Relaxed structures from a DFT study of the reaction Si-OH + HCl → Si-Cl + H2O of one molecule with one Si-OH bond in amorphous SiO2 with one OH group to six Si (modelled as Si36O75H6)

They can include metastable forms, forms that only their symmetry keeps from distorting, and reference structures, such as a clean host or a free molecule. Many lattices were held, and may come from another functional. Learned potentials proposed many of the starting structures, and made any amorphous part.

A cell of the film with the gas or its products, at a minimum along the reaction's path (1 Cl, 7 H, 75 O and 36 Si atoms), relaxed in r2SCAN+rVV10:
119
Lattice="12.1212 -0.1404 -0.359 -0.1419 11.7578 -0.3131 -0.3611 -0.3112 11.8695" pbc="T T T"
O 7.866 0.947 -0.216
O 9.327 9.957 -0.201
O 0.367 0.063 -0.009
Si 1.88 0.6 0.18
O 10.439 1.42 0.178
Si 7.518 4.264 0.32
Si 8.95 1.672 0.727
O 1.704 2.11 0.724
O 8.736 3.278 0.687
Si 2.127 3.659 0.708
O 7.831 5.775 0.745
O 2.486 11.36 0.906
O 6.21 3.682 1.059
O 3.432 7.713 1.167
Si 9.765 9.346 1.225
O 3.627 3.676 1.274
O 9.345 7.801 1.338
O 11.376 9.339 1.328
O 1.195 4.628 1.61
Si 8.102 6.924 1.852
O 6.851 7.958 1.945
Si 4.975 4.19 1.95
O 5.003 5.796 2.009
O 8.851 1.076 2.212
O 0.415 7.116 2.228
O 9.113 10.248 2.397
Si 2.096 10.972 2.445
Si 3.944 6.93 2.48
Si 1.168 5.783 2.748
Si 0.198 8.65 2.7
O 1.604 9.445 2.677
O 5.777 10.237 2.764
O 1.033 0.234 3.122
O 2.679 6.202 3.184
Si 6.124 8.711 3.176
Si 9.272 -0.013 3.329
O 8.5 6.344 3.304
O 5.126 3.621 3.437
O 3.359 11.137 3.404
O 4.722 7.93 3.478
O 5.515 1.029 3.664
H 8.155 5.507 3.653
Si 4.939 11.259 3.702
O 11.614 8.507 3.8
O 10.771 0.324 3.855
O 0.378 5.207 4.03
O 0.25 2.582 4.078
Cl 8.074 3.395 4.115
Si 0.173 0.976 4.25
Si 4.807 2.328 4.329
O 3.191 2.194 4.41
H 9.344 3.515 4.407
O 7.064 8.726 4.475
O 8.239 0.002 4.575
H 7.853 0.858 4.805
Si 0.216 3.924 4.974
H 2.819 1.638 5.11
O 10.838 3.799 5.303
Si 11.127 8.697 5.319
O 5.087 10.938 5.28
O 9.535 8.994 5.424
O 0.846 0.625 5.688
H 5.956 10.794 5.682
O 5.452 2.553 5.794
Si 7.987 8.66 5.772
O 1.33 3.987 6.139
O 11.479 7.358 6.16
O -0.153 10.053 6.325
O 7.847 7.178 6.411
O 4.699 5.004 6.609
Si 0.354 11.524 6.704
Si 10.382 4.091 6.847
O 7.371 9.737 6.846
O 8.936 4.799 6.879
Si 4.854 3.44 7
H 5.308 5.649 6.99
O 3.368 2.837 7.334
O 11.434 0.357 7.489
O 11.514 5.072 7.469
Si 1.932 3.553 7.574
Si 8.448 6.213 7.551
Si 11.325 6.673 7.616
O 10.363 2.729 7.698
O 1.845 -0.209 7.912
Si 11.555 1.781 8.248
O 9.805 6.889 8.154
O 0.883 2.544 8.272
O 5.857 3.262 8.254
Si 7.145 9.827 8.451
O 2.217 4.766 8.616
O 7.269 5.99 8.618
O 3.479 10.213 8.926
O 6.977 11.388 8.91
O 0.281 7.36 9.024
O 5.802 9.051 8.95
Si 2.053 10.936 9.048
O 8.418 9.105 9.152
H 7.31 5.312 9.313
O 0.854 9.895 9.349
O 9.893 11.119 9.713
O 11.405 1.59 9.837
Si 5.58 3.152 9.833
Si 4.63 9.646 9.908
Si 2.79 4.697 10.127
Si 0.305 8.579 10.087
O 5.543 1.59 10.23
O 4.201 3.899 10.197
O 10.898 8.684 10.187
Si 9.567 9.6 10.167
O 2.246 0.251 10.59
Si 6.4 0.26 10.555
O 6.828 3.908 10.585
O 3.002 6.183 10.685
O 5.257 10.863 10.788
Si 10.903 0.439 10.852
O 3.983 8.562 10.891
O 1.733 3.905 11.061
O 1.338 8.177 11.265
Si 2.841 7.582 11.462

A cell of the film with the gas or its products, at a minimum along the reaction's path (1 Cl, 7 H, 75 O and 36 Si atoms), relaxed in r2SCAN+rVV10:
119
Lattice="12.1212 -0.1404 -0.359 -0.1419 11.7578 -0.3131 -0.3611 -0.3112 11.8695" pbc="T T T"
Si 3.155 7.884 -0.271
O 9.235 9.839 -0.083
O 7.797 0.988 -0.033
O 0.302 0.105 0.12
Si 1.822 0.617 0.314
O 10.367 1.44 0.347
Si 7.512 4.333 0.321
O 7.8 5.882 0.67
O 8.699 3.352 0.797
Si 8.882 1.744 0.89
O 1.675 2.125 0.866
Si 2.112 3.671 0.86
O 6.175 3.798 1.043
O 2.408 11.361 1.04
O 3.384 7.696 1.305
O 3.606 3.681 1.441
Si 9.695 9.359 1.385
O 11.307 9.345 1.465
O 9.294 7.812 1.633
O 1.16 4.644 1.74
Si 8.006 6.895 1.909
Si 4.992 4.202 2.041
O 6.776 7.924 2.099
O 4.952 5.799 2.183
O 8.776 1.217 2.404
O 0.349 7.121 2.363
O 9.039 10.352 2.472
Si 3.88 6.924 2.633
Si 2.025 10.978 2.581
Si 0.133 8.656 2.839
O 1.542 9.447 2.813
Si 1.105 5.787 2.893
O 5.72 10.211 2.936
O 0.966 0.229 3.279
O 2.61 6.215 3.34
Si 6.064 8.685 3.341
Si 9.205 0.07 3.47
O 5.3 3.538 3.46
O 3.299 11.159 3.527
Cl 8.321 5.773 3.574
O 4.655 7.923 3.638
O 5.548 0.962 3.897
O 11.54 8.521 3.934
Si 4.861 11.211 3.883
O 10.71 0.332 4.005
O 0.216 2.587 4.187
O 0.298 5.21 4.157
Si 0.109 0.992 4.398
O 3.227 2.271 4.393
Si 4.849 2.34 4.416
H 7.401 0.667 4.599
O 7.041 8.69 4.611
O 8.188 0.113 4.723
Si 0.111 3.921 5.098
H 2.786 1.863 5.153
O 10.751 3.769 5.408
O 4.971 10.84 5.45
Si 11.077 8.707 5.465
O 9.479 8.979 5.589
O 0.768 0.663 5.848
O 5.415 2.612 5.895
Si 7.927 8.664 5.944
H 5.824 10.708 5.891
O 1.245 3.977 6.256
O 11.469 7.373 6.29
O -0.214 10.077 6.452
O 7.75 7.204 6.607
O 4.598 5.027 6.774
Si 10.288 4.083 6.928
Si 0.293 11.542 6.854
O 8.855 4.819 6.967
O 7.288 9.77 6.978
Si 4.767 3.452 7.108
H 5.261 5.653 7.093
O 3.279 2.835 7.405
O 11.438 5.06 7.552
O 11.378 0.348 7.672
Si 1.845 3.552 7.692
Si 8.397 6.209 7.704
Si 11.277 6.655 7.729
O 10.278 2.73 7.807
O 1.792 -0.211 8.051
O 9.763 6.916 8.25
O 5.767 3.214 8.347
Si 11.463 1.799 8.381
O 0.803 2.551 8.423
Si 7.096 9.842 8.593
O 2.157 4.751 8.745
O 7.252 5.967 8.8
O 5.76 9.065 9.108
O 3.445 10.237 9.074
O 6.945 11.394 9.086
O 0.226 7.326 9.161
O 8.385 9.107 9.248
Si 2.006 10.936 9.185
H 7.362 5.264 9.465
O 0.827 9.872 9.484
Si 5.529 3.136 9.929
O 9.811 11.115 9.905
O 11.262 1.637 9.981
Si 4.585 9.658 10.062
Si 2.752 4.696 10.248
Si 0.263 8.555 10.211
O 4.163 3.901 10.31
O 10.858 8.679 10.315
Si 9.512 9.573 10.3
O 5.482 1.584 10.367
O 9.714 4.654 10.353
H 10.182 3.825 10.534
O 6.82 3.879 10.605
O 2.183 0.257 10.724
Si 6.353 0.271 10.72
H 10.197 5.33 10.849
O 2.969 6.185 10.804
Si 10.817 0.462 11.005
O 3.925 8.575 11.039
O 5.217 10.867 10.955
O 1.71 3.913 11.209
O 1.283 8.149 11.401

A cell of the film after the reaction, with the volatile product taken out (1 Cl, 5 H, 74 O and 36 Si atoms), relaxed in r2SCAN+rVV10:
116
Lattice="12.1212 -0.1404 -0.359 -0.1419 11.7578 -0.3131 -0.3611 -0.3112 11.8695" pbc="T T T"
Si 3.166 7.886 -0.27
O 9.217 9.777 -0.087
O 7.824 0.982 -0.028
O 0.311 0.08 0.138
Si 1.827 0.608 0.323
Si 7.505 4.349 0.324
O 10.393 1.447 0.354
O 7.813 5.897 0.667
O 8.708 3.37 0.756
Si 8.907 1.763 0.88
O 1.67 2.118 0.868
Si 2.114 3.661 0.866
O 6.172 3.806 1.034
O 2.424 11.36 1.05
O 3.387 7.698 1.308
Si 9.686 9.357 1.398
O 3.61 3.652 1.453
O 11.297 9.341 1.48
O 9.282 7.822 1.715
O 1.171 4.635 1.75
Si 7.99 6.898 1.926
Si 4.989 4.194 2.043
O 6.751 7.923 2.089
O 4.938 5.79 2.181
O 8.795 1.267 2.406
O 0.344 7.117 2.369
O 9.034 10.394 2.444
Si 3.872 6.92 2.636
Si 2.018 10.975 2.584
Si 0.13 8.65 2.845
O 1.54 9.442 2.81
Si 1.099 5.782 2.894
O 5.688 10.209 2.93
O 0.949 0.22 3.263
O 2.602 6.216 3.346
Si 6.048 8.687 3.335
Si 9.206 0.102 3.463
O 5.321 3.531 3.458
Cl 8.253 5.743 3.577
O 4.65 7.912 3.647
O 3.276 11.167 3.551
O 5.539 0.955 3.903
Si 4.843 11.207 3.891
O 10.706 0.347 4.019
O 11.556 8.514 3.951
O 0.241 2.58 4.196
O 0.291 5.205 4.159
Si 0.113 0.985 4.397
O 3.23 2.289 4.387
Si 4.852 2.341 4.416
H 7.373 0.664 4.564
O 7.04 8.706 4.594
O 8.177 0.138 4.706
H 2.78 1.854 5.124
Si 0.126 3.916 5.103
O 10.765 3.742 5.415
Si 11.067 8.721 5.471
O 4.963 10.832 5.455
O 9.478 9.06 5.555
O 0.79 0.633 5.833
O 5.417 2.611 5.896
Si 7.939 8.698 5.917
H 5.818 10.703 5.895
O 1.261 3.992 6.258
O 11.366 7.375 6.313
O -0.189 10.058 6.475
O 7.829 7.222 6.555
O 4.619 5.031 6.771
Si 10.291 4.065 6.926
Si 0.303 11.537 6.851
O 8.851 4.797 6.957
O 7.278 9.769 6.971
Si 4.774 3.456 7.108
H 5.255 5.654 7.146
O 3.289 2.839 7.413
O 11.373 0.357 7.635
O 11.43 5.052 7.556
Si 1.853 3.555 7.695
Si 8.383 6.198 7.667
O 10.275 2.734 7.837
Si 11.245 6.644 7.752
O 1.793 -0.2 8.062
O 5.782 3.223 8.345
O 9.734 6.831 8.327
Si 11.47 1.79 8.382
O 0.802 2.553 8.407
Si 7.105 9.844 8.59
O 7.169 5.979 8.696
O 2.166 4.75 8.754
O 0.217 7.331 9.148
O 5.771 9.07 9.116
O 3.455 10.242 9.075
O 6.961 11.396 9.086
O 8.402 9.106 9.225
Si 2.012 10.936 9.191
H 7.202 5.291 9.384
O 0.837 9.867 9.484
Si 5.548 3.147 9.927
O 9.801 11.106 9.94
O 11.312 1.584 9.973
Si 4.594 9.667 10.067
Si 0.267 8.552 10.209
O 4.181 3.906 10.31
Si 2.765 4.697 10.255
O 10.866 8.68 10.312
Si 9.511 9.557 10.306
O 5.525 1.6 10.375
O 6.834 3.925 10.594
O 2.192 0.25 10.735
Si 6.378 0.274 10.724
O 2.992 6.188 10.806
Si 10.834 0.448 11.017
O 3.934 8.585 11.046
O 5.229 10.88 10.953
O 1.734 3.909 11.219
O 1.292 8.142 11.393

A cell of the film after the reaction, with the volatile product taken out (1 Cl, 5 H, 74 O and 36 Si atoms), relaxed in r2SCAN+rVV10:
116
Lattice="12.1212 -0.1404 -0.359 -0.1419 11.7578 -0.3131 -0.3611 -0.3112 11.8695" pbc="T T T"
Si 3.159 7.886 -0.266
O 9.226 9.818 -0.091
O 7.82 0.99 -0.038
O 0.306 0.083 0.135
Si 1.821 0.614 0.32
O 10.387 1.454 0.342
Si 7.495 4.338 0.327
O 7.793 5.888 0.665
O 8.697 3.367 0.776
Si 8.903 1.759 0.879
O 1.657 2.123 0.866
Si 2.101 3.666 0.856
O 6.154 3.796 1.022
O 2.421 11.365 1.046
O 3.389 7.694 1.31
O 3.594 3.66 1.449
Si 9.683 9.363 1.386
O 11.293 9.346 1.478
O 1.157 4.646 1.733
O 9.273 7.822 1.659
Si 7.99 6.897 1.912
Si 4.978 4.188 2.039
O 6.751 7.918 2.095
O 4.937 5.783 2.189
O 8.794 1.245 2.398
O 0.338 7.123 2.369
O 9.027 10.376 2.454
Si 3.87 6.914 2.638
Si 2.017 10.978 2.58
Si 0.125 8.656 2.845
O 1.536 9.446 2.806
Si 1.091 5.785 2.886
O 5.69 10.201 2.942
O 0.952 0.227 3.261
O 2.596 6.211 3.341
Si 6.047 8.677 3.343
O 5.314 3.511 3.446
Si 9.205 0.089 3.463
O 3.276 11.163 3.545
Cl 8.29 5.758 3.568
O 4.647 7.904 3.652
O 5.543 0.944 3.925
Si 4.839 11.197 3.901
O 10.708 0.334 4.013
O 11.549 8.522 3.95
O 0.283 5.202 4.148
O 0.23 2.579 4.2
Si 0.111 0.983 4.396
O 3.232 2.275 4.4
Si 4.853 2.334 4.422
H 7.373 0.654 4.567
O 7.039 8.694 4.601
O 8.182 0.134 4.71
H 2.787 1.851 5.148
Si 0.12 3.919 5.1
O 10.762 3.753 5.418
Si 11.067 8.721 5.473
O 4.946 10.813 5.464
O 9.476 9.046 5.569
O 0.791 0.631 5.831
O 5.427 2.63 5.893
Si 7.934 8.692 5.927
H 5.797 10.683 5.91
O 1.26 4.001 6.25
O 11.381 7.374 6.311
O -0.195 10.06 6.479
O 7.813 7.22 6.576
O 4.643 5.047 6.794
Si 10.294 4.072 6.932
Si 0.304 11.539 6.852
O 8.854 4.804 6.97
O 7.271 9.769 6.974
Si 4.785 3.466 7.109
H 5.283 5.659 7.181
O 3.294 2.855 7.401
O 11.379 0.363 7.636
O 11.434 5.058 7.563
Si 1.856 3.566 7.686
Si 8.387 6.203 7.683
O 10.281 2.739 7.839
Si 11.252 6.651 7.753
O 1.795 -0.2 8.061
O 5.787 3.211 8.347
O 9.741 6.848 8.326
Si 11.479 1.798 8.381
O 0.811 2.559 8.399
Si 7.097 9.844 8.592
O 2.167 4.76 8.746
O 7.186 5.975 8.725
O 5.767 9.066 9.12
O 3.459 10.253 9.08
O 6.947 11.397 9.083
O 0.222 7.34 9.151
O 8.396 9.112 9.232
Si 2.015 10.943 9.193
H 7.219 5.276 9.402
O 0.844 9.872 9.492
Si 5.543 3.141 9.927
O 9.806 11.12 9.918
O 11.325 1.595 9.973
Si 4.591 9.667 10.072
Si 2.763 4.701 10.249
Si 0.268 8.558 10.214
O 4.182 3.914 10.301
O 10.865 8.691 10.309
Si 9.514 9.575 10.298
O 5.503 1.594 10.376
O 6.837 3.905 10.595
O 2.188 0.262 10.733
Si 6.368 0.274 10.724
O 2.984 6.189 10.807
Si 10.835 0.458 11.008
O 3.925 8.585 11.047
O 5.23 10.874 10.963
O 1.73 3.906 11.205
O 1.286 8.144 11.402

A cell of the film with the gas or its products, at a minimum along the reaction's path (1 Cl, 7 H, 75 O and 36 Si atoms), relaxed in r2SCAN+rVV10:
119
Lattice="11.6697 0.0801 -0.1627 0.0801 11.7104 -0.3259 -0.1618 -0.3244 12.2447" pbc="T T T"
O 9.501 11.719 -0.327
H 11.359 4.451 -0.187
O 7.922 6.958 -0.167
O 0.428 4.986 -0.144
O 1.922 2.818 0.071
O 1.7 8.543 0.194
Si 1.667 1.251 0.317
Si 1.899 4.41 0.268
O 0.093 1.01 0.396
Si 5.312 2.577 0.517
O 9.584 2.579 0.56
O 6.909 2.642 0.722
O 4.815 1.042 0.769
Si 10.273 1.107 0.828
Si 8.27 7.094 1.405
O 4.587 3.52 1.595
O 2.368 0.754 1.694
O 9.703 6.354 1.67
O 2.233 4.744 1.814
Si 1.339 8.611 1.782
O 4.305 10.615 1.879
Si 3.933 0.468 2.022
O 8.458 8.602 2.015
O 0.382 9.894 2.013
O 0.569 7.219 2.121
O 7.043 6.391 2.224
O 10.308 0.828 2.413
Si 3.67 4.488 2.507
O 4.437 5.878 2.654
Si 10.918 6.75 2.696
O 5.298 8.334 2.653
O 2.679 8.718 2.69
H 0.463 10.464 2.791
Si 4.126 9.402 2.934
Si 5.689 6.808 3.015
O 4.328 1.242 3.362
O 11.27 5.426 3.53
Si 9.037 8.82 3.533
O 10.386 7.932 3.676
Si 10.742 1.298 3.893
O 11.1 2.871 3.89
O 3.411 3.729 3.899
O 9.32 10.345 3.933
O 0.417 0.377 4.487
Si 3.869 2.297 4.485
O 4.267 9.947 4.458
Si 10.763 4.301 4.556
O 5.92 6.65 4.612
O 7.976 8.249 4.59
O 9.17 4.417 4.905
O 7.092 -0.05 4.957
O 9.558 1.048 4.966
Si 8.726 11.449 4.974
O 2.623 1.686 5.291
O 5.183 2.51 5.372
Si 7.046 7.364 5.535
H 6.394 0.13 5.601
Si 1.484 0.628 5.7
O 2.253 10.926 5.783
Si 3.793 10.415 5.932
O 11.567 4.485 5.951
Si 8.386 4.709 6.311
O 7.86 6.228 6.32
O 7.17 3.692 6.548
O 8.935 11.027 6.532
O 6.393 8.367 6.596
Si 5.627 3.278 6.71
O 4.613 -0.033 6.799
O 0.704 1.288 6.928
O 4.655 4.56 6.89
O 3.977 9.218 7.008
O 9.451 4.565 7.518
Si 11.065 4.625 7.489
Si 5.21 8.388 7.686
O 2.459 5.803 7.836
O 11.17 10.389 7.766
Si 9.844 11.324 7.836
O 5.454 2.217 7.921
O 1.122 8.183 7.888
O 10.186 1.184 8.144
Si 4.033 5.482 8.059
O 4.758 6.907 8.078
Si 4.811 0.773 8.222
O 11.58 5.986 8.154
Si 0.004 1.721 8.308
O -0.025 3.311 8.502
Si 1.301 6.693 8.521
Si 0.712 9.546 8.669
O 2.006 10.517 8.725
O 3.401 0.94 9.003
Cl 9.133 7.939 8.972
O 5.813 9.046 9.018
O 5.818 -0.061 9.15
H 7.796 6.369 9.236
O 9.085 11.07 9.225
O 4.236 4.631 9.406
O 0.839 1.155 9.555
O 7.156 5.729 9.603
Si 2.156 0.238 9.752
Si 5.824 10.403 9.874
H 9.836 7.601 10.047
O 1.586 6.912 10.114
O 0.326 9.199 10.217
O 4.463 10.361 10.726
O 7.947 1.428 10.814
O 7.112 10.598 10.829
Si 8.319 -0.165 10.924
Si 4.349 4.347 10.972
Si 0.716 7.888 11.093
Si 7.137 5.424 11.177
O 4.703 2.771 11.282
O 10.944 7.269 11.288
O 2.235 0.128 11.363
H 4.354 11.047 11.4
O 8.01 4.068 11.476
O 2.922 4.735 11.629
O 5.58 5.192 11.61
H 11.037 6.355 11.625
Si 8.031 2.547 11.996

A cell of the film with the gas or its products, at a minimum along the reaction's path (1 Cl, 7 H, 75 O and 36 Si atoms), relaxed in r2SCAN+rVV10:
119
Lattice="11.6697 0.0801 -0.1627 0.0801 11.7104 -0.3259 -0.1618 -0.3244 12.2447" pbc="T T T"
O 9.514 11.649 -0.346
O 0.454 5.223 -0.064
O 7.887 6.916 -0.081
O 1.81 2.972 -0.003
O 0.04 1.058 0.179
Si 1.601 1.395 0.203
O 1.658 8.472 0.225
Si 1.89 4.552 0.26
H 0.182 5.933 0.541
O 9.507 2.498 0.625
Si 5.268 2.584 0.595
O 4.699 1.074 0.84
Si 10.289 1.073 0.767
O 6.861 2.517 0.776
Si 8.197 7.096 1.486
O 2.208 0.888 1.625
O 4.598 3.558 1.685
O 2.247 4.83 1.809
O 9.588 6.315 1.823
Si 1.244 8.597 1.802
O 4.03 10.628 1.842
Si 3.729 0.5 2.023
O 8.437 8.632 2.012
O 0.304 9.893 1.991
O 0.399 7.235 2.092
O 10.478 0.77 2.338
O 6.961 6.458 2.335
Si 3.628 4.509 2.565
O 5.162 8.37 2.566
H 0.454 10.549 2.686
O 4.394 5.88 2.821
Si 10.81 6.776 2.795
O 2.549 8.673 2.755
Si 3.986 9.415 2.912
Si 5.595 6.898 3.083
O 4.087 1.187 3.419
Si 8.99 8.933 3.526
O 11.306 5.496 3.604
O 11.188 2.908 3.724
Si 10.866 1.329 3.798
O 10.279 7.966 3.763
O 3.246 3.708 3.904
O 9.367 10.45 3.873
O 0.543 0.433 4.433
O 4.217 9.962 4.422
Si 3.775 2.315 4.52
Si 10.784 4.266 4.495
O 7.831 8.553 4.572
O 5.813 6.899 4.688
O 9.173 4.344 4.763
O 9.689 1.129 4.892
O 7.219 0.198 5.048
Si 8.848 11.558 4.96
O 5.171 2.575 5.255
O 2.637 1.761 5.507
Si 7.05 7.532 5.523
H 6.497 0.005 5.66
Si 1.487 0.659 5.748
O 2.258 10.951 5.813
O 11.522 4.368 5.922
Si 3.795 10.413 5.919
O 8.021 6.357 6.008
Si 8.379 4.794 6.115
O 7.073 3.917 6.391
O 9.119 11.101 6.498
Si 5.606 3.32 6.609
O 4.652 -0.056 6.762
O 6.502 8.38 6.763
O 0.561 1.265 6.901
O 4.512 4.49 6.877
O 4.011 9.177 6.944
O 9.372 4.634 7.378
Si 10.988 4.686 7.432
Si 5.2 8.356 7.712
O 5.628 2.195 7.779
O 11.512 6.154 7.84
O 11.269 10.438 7.829
O 1.267 8.285 7.945
Si 9.927 11.355 7.877
O 2.414 5.815 7.984
O 4.758 6.849 8.022
Si 4.931 0.79 8.149
Si 3.989 5.444 8.072
O 10.224 1.219 8.33
Si 0.01 1.815 8.313
O -0.063 3.407 8.47
Si 1.211 6.754 8.5
O 2.16 10.707 8.615
Si 0.906 9.694 8.663
O 3.569 1.088 8.976
O 5.901 -0.108 9.064
O 5.641 9.015 9.104
O 9.092 10.988 9.203
H 8.217 5.375 9.307
O 4.268 4.575 9.394
O 1.002 1.349 9.476
O 7.356 5.695 9.636
Si 2.295 0.413 9.697
Si 5.808 10.421 9.859
O 10.06 5.114 9.968
H 10.195 6.062 10.116
O 1.201 6.891 10.133
O 0.66 9.444 10.253
H 10.606 4.713 10.667
O 4.467 10.562 10.726
O 7.93 1.365 10.835
O 7.12 10.532 10.794
Si 8.328 -0.225 10.908
Si 4.361 4.377 10.977
Si 0.656 8.075 11.1
Si 7.164 5.393 11.21
O 2.291 0.308 11.307
O 4.696 2.817 11.365
Cl 10.35 7.898 11.4
H 4.441 11.235 11.425
O 5.573 5.285 11.55
O 7.901 3.99 11.58
O 2.945 4.816 11.614
Si 7.976 2.463 12.049

A cell of the film after the reaction, with the volatile product taken out (1 Cl, 5 H, 74 O and 36 Si atoms), relaxed in r2SCAN+rVV10:
116
Lattice="11.6697 0.0801 -0.1627 0.0801 11.7104 -0.3259 -0.1618 -0.3244 12.2447" pbc="T T T"
O 9.556 11.735 -0.34
O 7.919 6.952 -0.082
O 2.046 2.878 0.007
Si 1.928 4.475 0.191
O 1.611 8.61 0.222
O 0.099 1.133 0.349
Si 1.677 1.342 0.275
Si 5.313 2.645 0.525
O 9.541 2.588 0.61
O 6.909 2.672 0.706
O 4.788 1.118 0.783
Si 10.296 1.158 0.818
Si 8.228 7.104 1.488
O 4.617 3.612 1.603
O 2.331 0.821 1.67
O 2.225 4.817 1.75
O 9.63 6.339 1.82
Si 1.261 8.666 1.818
O 4.243 10.666 1.864
Si 3.887 0.524 2.015
O 8.447 8.633 2.032
O 0.488 7.272 2.136
O 0.295 9.935 2.065
O 6.978 6.442 2.299
O 10.372 0.858 2.401
Si 3.63 4.543 2.489
O 4.377 5.932 2.732
O 5.231 8.39 2.654
O 2.613 8.778 2.703
Si 10.873 6.795 2.776
H 0.427 10.553 2.798
Si 4.065 9.464 2.931
Si 5.62 6.877 3.067
O 4.27 1.269 3.374
Si 9.013 8.9 3.545
O 11.305 5.508 3.625
O 10.342 7.989 3.745
Si 10.767 1.357 3.879
O 11.118 2.932 3.877
O 3.316 3.748 3.852
O 9.318 10.429 3.912
O 0.44 0.446 4.499
Si 3.832 2.354 4.473
O 4.216 10.015 4.453
Si 10.77 4.338 4.58
O 7.901 8.404 4.59
O 5.857 6.774 4.669
O 9.17 4.442 4.91
O 7.105 0.071 4.979
O 9.576 1.121 4.95
Si 8.738 11.529 4.967
O 5.175 2.612 5.308
O 2.633 1.756 5.358
Si 7.023 7.48 5.546
H 6.399 0.123 5.637
Si 1.476 0.707 5.735
O 2.235 11.001 5.824
Si 3.772 10.47 5.94
O 11.531 4.49 6.002
O 7.907 6.341 6.248
Si 8.364 4.804 6.277
O 7.117 3.834 6.532
O 8.958 11.09 6.52
Si 5.59 3.358 6.665
O 6.403 8.441 6.66
O 4.619 0.006 6.797
O 4.574 4.609 6.847
O 0.659 1.382 6.934
O 3.962 9.255 6.996
O 9.384 4.678 7.54
Si 11.01 4.69 7.521
Si 5.185 8.438 7.709
O 11.189 10.428 7.734
Si 9.857 11.355 7.837
O 5.473 2.273 7.862
O 2.41 5.839 7.904
O 1.149 8.246 7.907
Si 3.995 5.521 8.046
O 11.512 6.085 8.135
O 4.727 6.945 8.069
Si 4.838 0.834 8.206
O 10.183 1.216 8.204
Si -0.017 1.796 8.336
O 11.562 3.463 8.392
Si 1.249 6.753 8.547
Si 0.769 9.646 8.633
O 2.051 10.625 8.653
O 3.445 1.032 9.008
O 5.85 -0.008 9.127
H 8.209 5.602 9.137
O 5.745 9.098 9.055
O 9.106 11.025 9.219
O 4.265 4.635 9.356
O 0.877 1.246 9.543
O 7.413 5.883 9.613
Si 2.189 0.325 9.736
Si 5.829 10.474 9.876
O 1.463 6.971 10.153
O 0.419 9.37 10.204
O 4.478 10.494 10.741
O 7.99 1.436 10.804
O 7.133 10.629 10.819
Si 8.359 -0.157 10.921
Si 4.398 4.406 10.931
Si 0.671 8.042 11.087
Si 7.221 5.465 11.161
O 2.228 0.168 11.341
O 4.748 2.842 11.279
Cl 10.466 7.409 11.304
O 8.024 4.071 11.432
H 4.399 11.187 11.413
O 5.636 5.297 11.482
O 2.997 4.82 11.609
H 11.538 5.497 11.911
Si 8.042 2.561 11.989
O 0.3 4.562 11.953

A cell of the film after the gas was taken out (6 H, 75 O and 36 Si atoms), relaxed in r2SCAN+rVV10:
117
Lattice="11.6697 0.0801 -0.1627 0.0801 11.7104 -0.3259 -0.1618 -0.3244 12.2447" pbc="T T T"
O 9.532 11.725 -0.352
O 7.971 6.94 -0.142
O 1.997 2.814 0.035
Si 1.953 4.409 0.235
O 1.644 8.574 0.193
Si 1.698 1.259 0.313
O 0.123 1.041 0.412
Si 5.355 2.597 0.508
O 9.614 2.588 0.517
O 6.956 2.654 0.684
O 4.846 1.067 0.766
Si 10.292 1.118 0.813
Si 8.294 7.086 1.427
O 4.651 3.551 1.591
O 2.4 0.764 1.69
O 9.715 6.337 1.732
O 2.267 4.741 1.785
Si 1.327 8.624 1.786
O 4.34 10.627 1.871
Si 3.965 0.479 2.015
O 8.473 8.599 2.022
O 0.372 9.903 2.058
O 7.05 6.396 2.233
O 0.58 7.226 2.164
O 10.299 0.852 2.402
Si 3.698 4.498 2.492
O 4.443 5.898 2.66
Si 10.931 6.762 2.743
O 5.313 8.349 2.679
O 2.691 8.734 2.661
Si 4.132 9.416 2.927
H 0.455 10.448 2.853
Si 5.7 6.818 3.024
O 4.346 1.247 3.362
Si 9.039 8.836 3.539
O 11.283 5.455 3.607
O 10.387 7.952 3.709
Si 10.721 1.316 3.887
O 11.074 2.89 3.89
O 3.418 3.731 3.875
O 9.315 10.368 3.917
O 0.395 0.402 4.5
Si 3.866 2.303 4.473
O 4.241 9.968 4.453
Si 10.745 4.306 4.586
O 5.938 6.644 4.619
O 7.966 8.286 4.598
O 7.073 -0.038 4.939
O 9.148 4.422 4.929
O 9.532 1.067 4.957
Si 8.706 11.461 4.959
O 2.612 1.703 5.275
O 5.175 2.52 5.37
Si 7.042 7.391 5.54
H 6.371 0.122 5.583
Si 1.468 0.657 5.706
O 2.237 10.956 5.795
Si 3.775 10.433 5.929
O 11.52 4.445 6.004
Si 8.351 4.738 6.317
O 7.879 6.274 6.334
O 8.909 11.026 6.515
O 7.118 3.748 6.57
O 6.358 8.38 6.589
Si 5.581 3.3 6.71
O 4.61 -0.02 6.788
O 0.697 1.327 6.938
O 4.589 4.572 6.861
O 3.955 9.242 7.012
Si 11.011 4.614 7.533
O 9.387 4.591 7.561
Si 5.182 8.4 7.686
O 11.132 10.329 7.741
Si 9.823 11.283 7.822
O 5.411 2.238 7.922
O 2.401 5.773 7.888
O 1.1 8.154 7.911
Si 3.988 5.488 8.048
O 4.704 6.92 8.065
Si 4.795 0.779 8.217
O 10.176 1.138 8.156
O 11.51 5.988 8.179
Si -0.02 1.71 8.326
O 11.563 3.375 8.394
Si 1.246 6.674 8.57
Si 0.67 9.513 8.687
O 1.956 10.491 8.743
O 3.377 0.909 8.991
O 5.803 9.057 9.011
O 5.811 -0.046 9.146
H 8.178 5.738 9.112
O 9.063 10.989 9.208
O 4.26 4.622 9.373
O 0.827 1.144 9.563
O 7.336 5.846 9.576
Si 2.136 0.213 9.754
Si 5.819 10.414 9.869
O 1.502 6.891 10.159
O 0.235 9.167 10.216
O 4.458 10.366 10.719
O 7.989 1.417 10.77
O 7.104 10.615 10.831
Si 8.333 -0.183 10.908
Si 4.405 4.37 10.94
Si 7.225 5.451 11.136
Si 0.604 7.867 11.129
O 4.763 2.802 11.272
O 2.235 0.107 11.362
O 8.058 4.061 11.395
O 10.873 7.253 11.384
H 4.339 11.052 11.389
O 5.648 5.253 11.5
O 2.989 4.753 11.622
H 10.99 6.358 11.745
Si 8.069 2.547 11.944
H 11.266 4.073 11.951
O 0.318 4.637 12.062
